Relaxed structures from a DFT study of Mo on W's site at the 1/2⟨111⟩ screw dislocation in W (Im-3m)

They can include metastable forms and reference structures, such as a clean host or a free molecule. Learned potentials proposed many of the starting structures, and made any amorphous part.

The defect in the dipole's cell (MoW692), relaxed in PBEsol with the first 510 atoms held:
693
Lattice="27.0911 -24.573 1.3645 27.0911 24.573 -1.3645 0 0 8.1959" pbc="T T T"
W 27.739 21.22 -1.048
W 14.846 12.286 -0.56
W 38.057 12.286 -0.622
W 18.725 10.058 -0.394
W 34.188 10.056 -0.444
W 18.725 14.513 -0.394
W 34.188 14.516 -0.444
W 18.73 5.598 -0.292
W 22.596 7.825 -0.271
W 30.321 7.82 -0.297
W 26.46 10.053 -0.285
W 22.595 12.285 -0.315
W 30.324 12.285 -0.341
W 26.46 14.517 -0.285
W 22.596 16.746 -0.27
W 30.321 16.75 -0.297
W 30.312 3.35 -0.165
W 26.457 5.587 -0.202
W 26.457 18.983 -0.201
W 30.312 21.222 -0.164
W 18.73 1.13 -0.056
W 9.648 3.382 -0.082
W 22.593 3.359 -0.137
W 44.512 5.593 -0.102
W 26.447 1.117 -0.048
W 26.448 23.455 -0.047
W 40.648 3.377 0.072
W 9.663 7.834 0.073
W 18.719 -3.354 0.215
W 34.16 -3.37 0.227
W 14.889 -1.138 0.218
W 38.027 -1.144 0.23
W 40.638 7.83 0.151
W 47.11 -3.366 0.29
W 13.558 5.616 0.33
W 13.552 10.061 0.293
W 4.501 -1.111 0.377
W 43.255 -1.134 0.372
W 50.966 -1.122 0.412
W 36.764 5.599 0.416
W 36.767 10.057 0.356
W 36.767 14.515 0.355
W 14.84 -5.6 0.491
W 8.349 1.134 0.536
W 47.103 1.11 0.531
W 17.436 7.83 0.506
W 32.897 7.823 0.546
W 17.432 12.285 0.46
W 32.9 12.285 0.502
W 32.897 16.749 0.546
W 38.052 -10.062 0.614
W 38.046 -5.617 0.577
W 21.306 10.056 0.584
W 29.036 10.053 0.603
W 25.172 12.285 0.616
W 21.306 14.514 0.584
W 29.035 14.518 0.603
W 13.577 1.143 0.677
W 36.715 1.137 0.689
W 17.444 3.369 0.681
W 32.885 3.353 0.693
W 21.307 5.595 0.679
W 29.031 5.586 0.688
W 25.172 7.822 0.658
W 25.172 16.748 0.659
W 21.307 18.976 0.68
W 29.031 18.985 0.689
W 10.966 -7.831 0.756
W 41.941 -7.835 0.835
W 10.956 -3.378 0.835
W 25.167 3.355 0.781
W 43.236 3.365 0.773
W 25.166 21.217 0.783
W 21.302 1.125 0.865
W 29.02 1.113 0.852
W 8.365 5.604 0.854
W 43.219 7.826 0.924
W 7.092 -5.594 1.009
W 41.956 -3.383 0.989
W 17.446 -1.116 1.026
W 25.157 -1.118 0.955
W 32.874 -1.131 0.963
W 45.821 -5.601 1.074
W 39.346 1.143 1.141
W 12.257 3.415 1.137
W 39.347 5.603 1.138
W 12.257 7.837 1.137
W 39.348 10.059 1.138
W 49.684 -3.36 1.23
W 7.067 -1.116 1.246
W 17.422 -5.593 1.263
W 36.739 -3.383 1.285
W 45.821 -1.131 1.311
W 16.141 10.059 1.327
W 35.477 12.286 1.317
W 16.141 14.512 1.328
W 36.754 -7.834 1.438
W 13.556 -3.378 1.437
W 3.211 1.126 1.408
W 49.675 1.114 1.422
W 16.149 5.603 1.419
W 35.477 7.826 1.351
W 35.476 16.746 1.351
W 13.547 -12.287 1.528
W 13.547 -7.831 1.515
W 35.459 3.365 1.501
W 20.017 7.828 1.501
W 23.884 10.054 1.53
W 31.611 10.053 1.461
W 20.015 12.285 1.454
W 27.748 12.285 1.518
W 23.884 14.516 1.531
W 31.611 14.518 1.461
W 20.017 16.743 1.502
W 10.935 1.141 1.594
W 41.98 1.137 1.584
W 7.069 3.37 1.591
W 45.81 3.354 1.582
W 23.882 5.591 1.617
W 31.605 5.588 1.551
W 27.747 7.82 1.56
W 27.747 16.75 1.561
W 23.882 18.98 1.618
W 31.605 18.983 1.552
W 40.643 -10.062 1.658
W 40.648 -5.617 1.696
W 16.163 1.133 1.737
W 31.592 1.111 1.744
W 20.019 3.365 1.655
W 27.739 3.351 1.683
W 27.739 21.22 1.684
W 9.673 -5.6 1.781
W 23.876 1.121 1.778
W 27.728 -23.452 1.859
W 44.527 -7.831 1.871
W 20.012 -1.111 1.896
W 27.729 -1.121 1.861
W 35.441 -1.134 1.903
W 10.956 5.617 1.943
W 41.931 5.599 1.859
W 41.928 10.058 1.919
W 44.535 -3.37 2.048
W 40.669 -1.142 2.046
W 5.793 -3.355 2.058
W 16.145 -3.365 2.138
W 9.624 -1.138 2.056
W 38.057 7.83 2.124
W 38.057 12.286 2.11
W 35.455 -5.603 2.22
W 1.929 -1.114 2.218
W 48.393 -1.127 2.232
W 38.048 3.378 2.202
W 14.85 7.834 2.201
W 14.846 12.286 2.172
W 16.128 -7.826 2.288
W 5.783 1.13 2.329
W 52.247 1.117 2.321
W 18.725 10.058 2.338
W 34.188 10.056 2.288
W 18.725 14.513 2.338
W 34.188 14.516 2.288
W 44.537 1.116 2.394
W 14.865 3.382 2.354
W 18.73 5.598 2.44
W 34.182 5.592 2.377
W 30.321 7.82 2.435
W 26.46 10.053 2.447
W 22.595 12.285 2.417
W 30.324 12.285 2.391
W 26.46 14.517 2.447
W 30.321 16.75 2.435
W 39.348 -12.287 2.501
W 12.256 -10.059 2.502
W 39.347 -7.838 2.502
W 12.257 -5.603 2.502
W 39.347 -3.416 2.502
W 12.258 -1.144 2.499
W 26.457 5.587 2.53
W 22.596 7.825 2.461
W 22.596 16.746 2.462
W 26.457 18.983 2.531
W 34.158 1.115 2.613
W 9.648 3.382 2.65
W 22.593 3.359 2.595
W 30.312 3.35 2.567
W 44.512 5.593 2.63
W 30.312 21.222 2.568
W 18.73 1.13 2.676
W 26.447 1.117 2.684
W 26.448 23.455 2.685
W 43.239 -5.604 2.786
W 22.584 -1.114 2.787
W 30.302 -1.126 2.774
W 40.648 3.377 2.804
W 9.663 7.834 2.805
W 8.368 -3.366 2.867
W 18.719 -3.354 2.947
W 40.638 7.83 2.883
W 34.16 -3.37 2.959
W 47.11 -3.366 3.022
W 14.889 -1.138 2.95
W 38.027 -1.144 2.962
W 13.552 10.061 3.025
W 4.501 -1.111 3.109
W 43.255 -1.134 3.104
W 50.966 -1.122 3.144
W 13.558 5.616 3.062
W 36.764 5.599 3.148
W 36.767 10.057 3.088
W 36.767 14.515 3.087
W 14.84 -5.6 3.223
W 17.436 7.83 3.238
W 17.432 12.285 3.192
W 32.9 12.285 3.234
W 38.052 -14.512 3.345
W 14.837 -10.058 3.283
W 38.052 -10.062 3.346
W 38.046 -5.617 3.309
W 8.349 1.134 3.268
W 47.103 1.11 3.263
W 32.897 7.823 3.278
W 21.306 10.056 3.316
W 29.036 10.053 3.335
W 25.172 12.285 3.348
W 21.306 14.514 3.316
W 29.035 14.518 3.335
W 32.897 16.749 3.278
W 13.577 1.143 3.409
W 36.715 1.138 3.421
W 17.444 3.369 3.413
W 32.885 3.353 3.425
W 21.307 5.595 3.411
W 29.031 5.586 3.42
W 25.172 7.822 3.39
W 25.172 16.748 3.391
W 21.307 18.976 3.412
W 29.031 18.985 3.421
W 10.966 -7.831 3.488
W 25.167 3.355 3.513
W 43.236 3.365 3.505
W 25.166 21.217 3.515
W 41.941 -7.835 3.567
W 10.956 -3.378 3.567
W 21.302 1.125 3.597
W 29.02 1.113 3.584
W 8.365 5.604 3.586
W 7.092 -5.594 3.741
W 41.956 -3.383 3.721
W 25.157 -1.118 3.687
W 32.874 -1.131 3.695
W 43.219 7.826 3.656
W 45.821 -5.601 3.806
W 17.446 -1.116 3.758
W 39.346 1.143 3.873
W 12.257 3.415 3.869
W 39.347 5.603 3.87
W 12.257 7.837 3.869
W 39.348 10.059 3.87
W 17.422 -5.593 3.995
W 36.739 -3.383 4.017
W 49.684 -3.36 3.962
W 7.067 -1.116 3.978
W 45.821 -1.131 4.042
W 35.477 12.286 4.049
W 3.211 1.126 4.14
W 35.477 7.826 4.083
W 16.141 10.059 4.059
W 16.141 14.512 4.06
W 35.476 16.746 4.083
W 13.547 -7.831 4.247
W 36.754 -7.834 4.17
W 13.556 -3.378 4.169
W 49.675 1.114 4.154
W 35.459 3.365 4.233
W 16.149 5.603 4.151
W 20.017 7.828 4.233
W 31.611 10.053 4.193
W 20.015 12.285 4.186
W 31.611 14.518 4.193
W 20.017 16.743 4.234
W 13.547 -12.287 4.26
W 10.935 1.141 4.326
W 41.98 1.137 4.316
W 7.069 3.37 4.323
W 45.811 3.354 4.314
W 23.882 5.591 4.349
W 31.605 5.588 4.283
W 27.747 7.82 4.292
W 23.884 10.054 4.262
W 27.748 12.285 4.25
W 23.884 14.516 4.263
W 27.747 16.75 4.293
W 31.605 18.983 4.283
W 40.643 -10.062 4.39
W 40.648 -5.617 4.428
W 20.019 3.365 4.387
W 27.739 3.351 4.415
W 23.882 18.98 4.35
W 27.739 21.22 4.416
W 9.673 -5.6 4.513
W 16.163 1.133 4.469
W 23.876 1.121 4.51
W 31.592 1.111 4.475
W 27.728 -23.452 4.591
W 44.527 -7.831 4.603
W 20.012 -1.111 4.628
W 27.729 -1.121 4.593
W 35.441 -1.134 4.635
W 41.931 5.599 4.591
W 10.956 5.617 4.675
W 41.928 10.058 4.651
W 5.793 -3.355 4.79
W 44.535 -3.37 4.78
W 9.624 -1.138 4.788
W 40.669 -1.142 4.778
W 38.057 12.286 4.842
W 16.145 -3.365 4.87
W 38.048 3.378 4.934
W 14.85 7.834 4.933
W 38.057 7.83 4.856
W 14.846 12.286 4.904
W 16.128 -7.827 5.02
W 35.455 -5.603 4.952
W 1.929 -1.114 4.95
W 48.393 -1.127 4.964
W 34.188 10.056 5.02
W 34.188 14.516 5.02
W 5.783 1.13 5.061
W 44.537 1.116 5.126
W 52.247 1.117 5.053
W 14.865 3.382 5.086
W 34.182 5.592 5.109
W 18.725 10.058 5.07
W 22.595 12.285 5.149
W 30.324 12.285 5.123
W 18.725 14.513 5.07
W 39.348 -12.287 5.233
W 12.256 -10.059 5.234
W 39.347 -7.838 5.234
W 12.257 -5.603 5.234
W 39.347 -3.416 5.234
W 12.258 -1.144 5.231
W 18.73 5.598 5.172
W 22.596 7.825 5.193
W 30.321 7.82 5.167
W 26.46 10.053 5.179
W 26.46 14.517 5.179
W 22.596 16.746 5.194
W 30.321 16.75 5.167
W 34.158 1.115 5.345
W 22.593 3.359 5.327
W 30.312 3.35 5.299
W 26.457 5.587 5.262
W 26.457 18.983 5.263
W 30.312 21.222 5.3
W 18.73 1.13 5.408
W 26.447 1.117 5.416
W 9.648 3.382 5.382
W 44.512 5.593 5.362
W 26.448 23.455 5.417
W 43.239 -5.604 5.518
W 22.584 -1.114 5.519
W 30.302 -1.126 5.506
W 40.648 3.377 5.536
W 9.663 7.834 5.537
W 8.368 -3.366 5.599
W 40.638 7.83 5.615
W 18.719 -3.354 5.679
W 34.16 -3.37 5.691
W 14.889 -1.138 5.682
W 38.027 -1.144 5.694
W 47.11 -3.366 5.754
W 4.501 -1.111 5.841
W 43.255 -1.134 5.836
W 13.558 5.616 5.794
W 13.552 10.061 5.757
W 36.767 10.057 5.819
W 36.767 14.515 5.819
W 50.966 -1.122 5.876
W 36.764 5.599 5.88
W 17.432 12.285 5.924
W 14.837 -10.058 6.015
W 14.84 -5.6 5.955
W 38.046 -5.617 6.041
W 8.349 1.134 6
W 47.103 1.11 5.995
W 17.436 7.83 5.97
W 32.897 7.823 6.01
W 21.306 10.056 6.048
W 32.9 12.285 5.966
W 21.306 14.514 6.048
W 32.897 16.749 6.01
W 38.052 -14.512 6.077
W 38.052 -10.062 6.078
W 13.577 1.143 6.141
W 17.444 3.369 6.145
W 21.307 5.595 6.143
W 25.172 7.822 6.122
W 29.036 10.053 6.067
W 25.172 12.285 6.08
W 29.035 14.518 6.067
W 25.172 16.748 6.123
W 21.307 18.976 6.144
W 10.966 -7.831 6.22
W 36.715 1.138 6.153
W 25.167 3.355 6.245
W 32.885 3.353 6.157
W 43.236 3.365 6.237
W 29.031 5.586 6.152
W 29.031 18.985 6.153
W 25.166 21.217 6.247
W 41.941 -7.835 6.299
W 10.956 -3.378 6.299
W 21.302 1.125 6.329
W 29.02 1.113 6.316
W 8.365 5.604 6.318
W 25.157 -1.118 6.419
W 32.874 -1.131 6.427
W 43.219 7.826 6.388
W 7.092 -5.594 6.473
W 45.821 -5.601 6.538
W 41.956 -3.383 6.453
W 17.446 -1.116 6.49
W 39.346 1.143 6.604
W 12.257 3.415 6.601
W 39.347 5.603 6.602
W 12.257 7.837 6.601
W 39.348 10.059 6.602
W 17.422 -5.593 6.727
W 36.739 -3.383 6.749
W 49.684 -3.36 6.693
W 7.067 -1.116 6.71
W 45.821 -1.131 6.774
W 35.477 7.826 6.815
W 16.141 10.059 6.791
W 35.477 12.286 6.781
W 16.141 14.512 6.792
W 35.476 16.746 6.815
W 36.754 -7.834 6.902
W 13.556 -3.378 6.901
W 3.211 1.126 6.872
W 49.675 1.114 6.886
W 16.149 5.603 6.883
W 31.611 10.053 6.925
W 20.015 12.285 6.918
W 31.611 14.518 6.926
W 13.547 -12.287 6.992
W 13.547 -7.831 6.979
W 41.98 1.137 7.048
W 35.459 3.365 6.965
W 45.81 3.354 7.046
W 31.605 5.588 7.015
W 20.017 7.828 6.965
W 27.747 7.82 7.024
W 23.884 10.054 6.994
W 27.748 12.285 6.982
W 23.884 14.516 6.995
W 20.017 16.743 6.966
W 27.747 16.75 7.025
W 31.605 18.983 7.016
W 40.643 -10.062 7.122
W 10.935 1.141 7.058
W 7.069 3.37 7.055
W 20.019 3.365 7.119
W 27.739 3.351 7.147
W 23.882 5.591 7.081
W 23.882 18.98 7.082
W 9.673 -5.6 7.245
W 40.648 -5.617 7.16
W 16.163 1.133 7.201
W 23.876 1.121 7.242
W 31.592 1.111 7.208
W 27.728 -23.452 7.323
W 44.527 -7.831 7.335
W 27.729 -1.121 7.325
W 41.931 5.599 7.323
W 20.012 -1.111 7.36
W 35.441 -1.134 7.367
W 10.956 5.617 7.407
W 41.928 10.058 7.383
W 5.793 -3.355 7.522
W 44.535 -3.37 7.512
W 9.624 -1.138 7.52
W 40.669 -1.142 7.51
W 16.145 -3.365 7.602
W 38.057 7.83 7.588
W 35.455 -5.603 7.684
W 1.929 -1.114 7.682
W 48.393 -1.127 7.696
W 38.048 3.378 7.666
W 14.85 7.834 7.665
W 16.128 -7.827 7.752
W 5.783 1.13 7.793
W 52.247 1.117 7.785
W 14.865 3.382 7.819
W 34.182 5.592 7.841
W 44.537 1.116 7.858
W 39.348 -12.287 7.966
W 12.256 -10.059 7.966
W 39.347 -7.838 7.966
W 12.257 -5.603 7.966
W 39.347 -3.416 7.966
W 12.258 -1.144 7.963
W 34.158 1.115 8.077
W 43.239 -5.604 8.25
W 30.302 -1.126 8.238
W 8.368 -3.366 8.331
W 22.584 -1.114 8.251
W 14.837 -10.058 8.748
W 38.052 -14.512 8.809
W 4.494 3.366 0.618
W 47.09 5.589 0.723
W 29.011 -3.359 1.044
W 25.147 -18.983 1.108
W 25.147 -5.588 1.109
W 21.292 -3.351 1.072
W 32.874 -18.973 1.198
W 21.283 -16.751 1.204
W 29.008 -16.745 1.178
W 25.144 -14.517 1.192
W 21.282 -12.286 1.249
W 29.009 -12.286 1.222
W 25.144 -10.054 1.192
W 21.283 -7.821 1.204
W 29.008 -7.827 1.179
W 32.874 -5.599 1.199
W 32.879 -14.514 1.301
W 32.879 -10.059 1.301
W 17.416 -14.516 1.351
W 17.417 -10.056 1.351
W 36.758 -12.287 1.467
W 23.865 -21.22 1.955
W 27.721 -18.98 2.021
W 27.722 -5.592 2.022
W 23.865 -3.352 1.956
W 31.585 -3.366 1.984
W 23.858 -16.75 2.078
W 31.587 -16.743 2.137
W 27.718 -14.514 2.109
W 23.859 -12.286 2.122
W 27.718 -10.058 2.11
W 23.858 -7.821 2.079
W 31.587 -7.829 2.138
W 19.999 -5.589 2.088
W 19.994 -14.518 2.178
W 31.589 -12.286 2.185
W 19.994 -10.054 2.178
W 35.463 -14.513 2.311
W 16.127 -12.286 2.322
W 35.464 -10.06 2.312
W 48.383 3.351 2.439
W 26.438 -21.217 2.856
W 26.438 -3.356 2.858
W 22.573 -18.986 2.95
W 30.297 -18.976 2.959
W 26.433 -16.747 2.98
W 22.57 -14.518 3.036
Mo 26.431 -12.285 3.023
W 22.57 -10.054 3.036
W 26.433 -7.825 2.981
W 22.573 -5.587 2.951
W 30.297 -5.596 2.96
W 18.707 -16.75 3.093
W 34.168 -16.742 3.133
W 30.297 -14.514 3.055
W 18.704 -12.286 3.137
W 30.297 -10.058 3.055
W 18.707 -7.823 3.093
W 34.168 -7.831 3.134
W 34.172 -12.286 3.179
W 4.494 3.365 3.35
W 47.09 5.589 3.455
W 29.011 -21.213 3.775
W 25.148 -18.983 3.84
W 25.148 -5.589 3.841
W 21.292 -3.351 3.804
W 29.011 -3.36 3.776
W 32.874 -18.973 3.93
W 21.283 -16.751 3.936
W 29.008 -16.746 3.909
W 25.145 -14.514 3.923
W 25.145 -10.057 3.923
W 21.283 -7.822 3.936
W 29.009 -7.826 3.91
W 32.874 -5.599 3.931
W 32.878 -14.514 4.033
W 21.281 -12.286 3.98
W 29.007 -12.286 3.953
W 32.879 -10.059 4.033
W 17.416 -14.516 4.083
W 17.417 -10.056 4.082
W 36.758 -12.287 4.199
W 23.865 -21.22 4.687
W 23.865 -3.352 4.688
W 31.585 -3.366 4.716
W 27.722 -18.98 4.753
W 23.858 -16.75 4.81
W 27.72 -14.516 4.84
W 27.72 -10.055 4.841
W 23.859 -7.822 4.81
W 19.999 -5.589 4.82
W 27.722 -5.592 4.754
W 31.587 -16.744 4.869
W 19.993 -14.518 4.91
W 23.856 -12.286 4.853
W 31.588 -12.286 4.916
W 19.994 -10.054 4.91
W 31.587 -7.829 4.87
W 35.463 -14.513 5.043
W 35.464 -10.06 5.044
W 16.127 -12.286 5.054
W 48.383 3.351 5.171
W 26.438 -21.217 5.588
W 26.438 -3.355 5.59
W 22.574 -18.985 5.682
W 30.297 -18.976 5.691
W 26.433 -16.748 5.712
W 26.433 -7.823 5.713
W 22.574 -5.587 5.683
W 30.297 -5.596 5.692
W 18.707 -16.75 5.825
W 22.569 -14.518 5.768
W 30.297 -14.515 5.787
W 26.432 -12.286 5.753
W 22.569 -10.054 5.768
W 30.298 -10.057 5.787
W 18.707 -7.824 5.825
W 34.168 -16.742 5.865
W 18.704 -12.286 5.869
W 34.172 -12.286 5.911
W 34.168 -7.831 5.866
W 4.494 3.365 6.082
W 47.09 5.589 6.187
W 29.011 -21.213 6.507
W 21.292 -3.351 6.536
W 29.011 -3.36 6.508
W 25.147 -18.984 6.572
W 29.008 -16.746 6.642
W 29.008 -7.826 6.642
W 25.147 -5.588 6.573
W 32.874 -18.973 6.662
W 21.283 -16.751 6.668
W 25.144 -14.516 6.655
W 21.28 -12.286 6.712
W 29.009 -12.286 6.685
W 25.144 -10.055 6.655
W 21.283 -7.821 6.668
W 32.874 -5.599 6.664
W 17.416 -14.516 6.815
W 32.879 -14.514 6.765
W 17.417 -10.057 6.815
W 32.879 -10.059 6.765
W 36.758 -12.287 6.931
W 23.865 -21.22 7.419
W 23.865 -3.352 7.42
W 31.585 -3.366 7.448
W 27.722 -18.98 7.485
W 23.858 -16.751 7.542
W 23.858 -7.821 7.543
W 27.722 -5.592 7.486
W 31.587 -16.744 7.601
W 19.993 -14.518 7.642
W 27.719 -14.515 7.573
W 23.857 -12.286 7.586
W 31.589 -12.286 7.649
W 19.993 -10.054 7.642
W 27.719 -10.056 7.574
W 31.587 -7.828 7.602
W 19.999 -5.589 7.552
W 35.463 -14.513 7.775
W 16.127 -12.286 7.786
W 35.464 -10.06 7.776
W 48.383 3.351 7.902
W 26.438 -21.217 8.32
W 26.438 -3.355 8.322
W 22.573 -18.986 8.414
W 30.296 -18.976 8.423
W 26.433 -16.748 8.444
W 26.433 -7.823 8.445
W 22.573 -5.587 8.415
W 30.297 -5.596 8.424
W 22.569 -14.518 8.5
W 30.298 -14.515 8.519
W 26.432 -12.286 8.489
W 22.569 -10.054 8.5
W 30.298 -10.057 8.519
W 18.707 -16.75 8.557
W 34.168 -16.742 8.597
W 18.705 -12.286 8.601
W 34.172 -12.286 8.643
W 18.707 -7.823 8.557
W 34.168 -7.831 8.598
W 29.011 -21.213 9.239

The defect in the perfect supercell (MoW215), relaxed in PBEsol with the first 36 atoms held:
216
Lattice="20.6059 0 -0.9107 11.5908 20.0759 0 0 0 8.1959" pbc="T T T"
W 7.727 8.923 0
W 11.591 11.153 0
W 23.182 13.384 0
W 19.318 15.615 0
W 10.303 8.923 0.911
W 6.439 11.153 0.911
W 18.03 13.384 0.911
W 21.894 15.615 0.911
W 9.015 6.692 1.821
W 9.015 11.153 1.821
W 20.606 13.384 1.821
W 20.606 17.845 1.821
W 7.727 8.923 2.732
W 11.591 11.153 2.732
W 23.182 13.384 2.732
W 19.318 15.615 2.732
W 10.303 8.923 3.643
W 6.439 11.153 3.643
W 18.03 13.384 3.643
W 21.894 15.615 3.643
W 9.015 6.692 4.553
W 9.015 11.153 4.553
W 20.606 13.384 4.553
W 20.606 17.845 4.553
W 7.727 8.923 5.464
W 11.591 11.153 5.464
W 23.182 13.384 5.464
W 19.318 15.615 5.464
W 10.303 8.923 6.375
W 6.439 11.153 6.375
W 18.03 13.384 6.375
W 21.894 15.615 6.375
W 9.015 6.692 7.285
W 9.015 11.153 7.285
W 20.606 13.384 7.285
W 20.606 17.845 7.285
W 20.604 0.003 -0.909
W 7.727 0 0
W 15.456 0.001 0
W 3.864 2.231 0
W 11.591 2.231 0
Mo 19.318 2.23 0
W 7.727 4.461 0
W 15.456 4.461 0
W 3.863 6.691 0
W 11.591 6.692 0
W 19.318 6.691 0
W 15.455 8.922 0
W 23.181 8.922 0
W 19.318 11.153 0
W 7.727 13.384 0
W 15.454 13.384 0
W 11.591 15.615 0
W 27.046 15.615 0
W 15.454 17.846 0
W 23.182 17.846 0
W 2.574 0.001 0.911
W 10.303 0 0.911
W 18.032 0.003 0.91
W 6.439 2.231 0.911
W 14.167 2.231 0.911
W 21.891 2.231 0.91
W 2.575 4.461 0.911
W 10.303 4.461 0.911
W 18.032 4.459 0.91
W 6.439 6.692 0.911
W 14.167 6.692 0.911
W 21.894 6.692 0.911
W 18.03 8.922 0.911
W 14.167 11.153 0.911
W 21.894 11.153 0.911
W 10.303 13.384 0.911
W 25.758 13.384 0.911
W 14.166 15.615 0.911
W 10.303 17.847 0.911
W 18.03 17.845 0.911
W 25.758 17.846 0.911
W 5.151 0 1.821
W 12.879 0 1.822
W 9.015 2.231 1.821
W 16.742 2.231 1.822
W 5.151 4.461 1.821
W 12.879 4.461 1.822
W 20.606 4.462 1.822
W 16.743 6.69 1.821
W 5.151 8.922 1.821
W 12.879 8.922 1.822
W 20.606 8.922 1.821
W 16.742 11.153 1.821
W 24.469 11.153 1.821
W 12.879 13.384 1.821
W 9.015 15.615 1.821
W 16.742 15.615 1.822
W 24.47 15.615 1.821
W 12.878 17.846 1.822
W 28.334 17.847 1.821
W 0 0 2.732
W 7.727 0 2.732
W 15.455 0 2.732
W 3.862 2.231 2.732
W 11.591 2.231 2.732
W 19.318 2.231 2.731
W 7.727 4.461 2.732
W 15.455 4.461 2.732
W 3.863 6.692 2.732
W 11.591 6.692 2.732
W 19.318 6.692 2.732
W 15.455 8.922 2.732
W 23.182 8.923 2.732
W 19.318 11.153 2.732
W 7.727 13.384 2.732
W 15.454 13.384 2.732
W 11.591 15.615 2.732
W 27.046 15.615 2.732
W 15.454 17.846 2.732
W 23.182 17.846 2.732
W 2.576 0 3.643
W 10.303 0 3.643
W 18.031 0.001 3.642
W 6.439 2.231 3.642
W 14.167 2.231 3.643
W 2.575 4.461 3.643
W 10.303 4.461 3.643
W 18.031 4.46 3.642
W 6.439 6.692 3.643
W 14.167 6.692 3.643
W 21.894 6.692 3.643
W 18.03 8.923 3.643
W 14.167 11.153 3.643
W 21.894 11.153 3.643
W 10.303 13.384 3.643
W 25.758 13.384 3.643
W 14.166 15.615 3.643
W 10.303 17.846 3.643
W 18.03 17.845 3.643
W 25.758 17.845 3.643
W 5.151 0 4.553
W 12.879 0 4.554
W 1.287 2.231 4.553
W 9.015 2.231 4.553
W 16.743 2.231 4.555
W 5.152 4.461 4.553
W 12.879 4.461 4.554
W 20.605 4.46 4.554
W 16.742 6.692 4.553
W 5.151 8.922 4.554
W 12.879 8.922 4.553
W 20.606 8.923 4.554
W 16.742 11.153 4.553
W 24.469 11.153 4.554
W 12.879 13.384 4.554
W 9.015 15.615 4.553
W 16.742 15.615 4.554
W 24.47 15.615 4.553
W 12.879 17.846 4.554
W 28.333 17.846 4.553
W 0 0.001 5.465
W 7.727 0 5.464
W 15.455 0 5.464
W 3.864 2.231 5.464
W 11.592 2.231 5.464
W 19.318 2.231 5.466
W 7.727 4.461 5.464
W 15.455 4.461 5.464
W 3.864 6.692 5.464
W 11.591 6.692 5.464
W 19.318 6.691 5.464
W 15.455 8.922 5.464
W 23.181 8.922 5.464
W 19.318 11.153 5.464
W 7.727 13.384 5.464
W 15.454 13.384 5.464
W 11.591 15.615 5.464
W 27.046 15.615 5.464
W 15.454 17.845 5.464
W 23.182 17.846 5.464
W 2.575 0 6.375
W 10.303 0 6.375
W 18.03 0 6.375
W 6.439 2.231 6.375
W 14.168 2.231 6.376
W 2.576 4.461 6.375
W 10.303 4.461 6.375
W 18.03 4.461 6.375
W 6.439 6.692 6.375
W 14.167 6.692 6.375
W 21.893 6.691 6.375
W 18.03 8.922 6.375
W 14.167 11.153 6.375
W 21.894 11.153 6.375
W 10.303 13.384 6.375
W 25.758 13.384 6.375
W 14.166 15.615 6.375
W 10.303 17.846 6.375
W 18.03 17.846 6.375
W 25.758 17.846 6.375
W 5.151 0 7.285
W 12.879 0 7.286
W 1.288 2.231 7.285
W 9.015 2.231 7.285
W 16.746 2.231 7.287
W 5.151 4.461 7.285
W 12.879 4.461 7.286
W 20.605 4.459 7.287
W 16.742 6.692 7.286
W 5.151 8.922 7.285
W 12.879 8.922 7.285
W 20.606 8.922 7.286
W 16.742 11.153 7.286
W 24.469 11.153 7.285
W 12.879 13.384 7.286
W 9.015 15.615 7.285
W 16.742 15.615 7.285
W 24.47 15.615 7.285
W 12.878 17.847 7.286
W 28.334 17.846 7.285
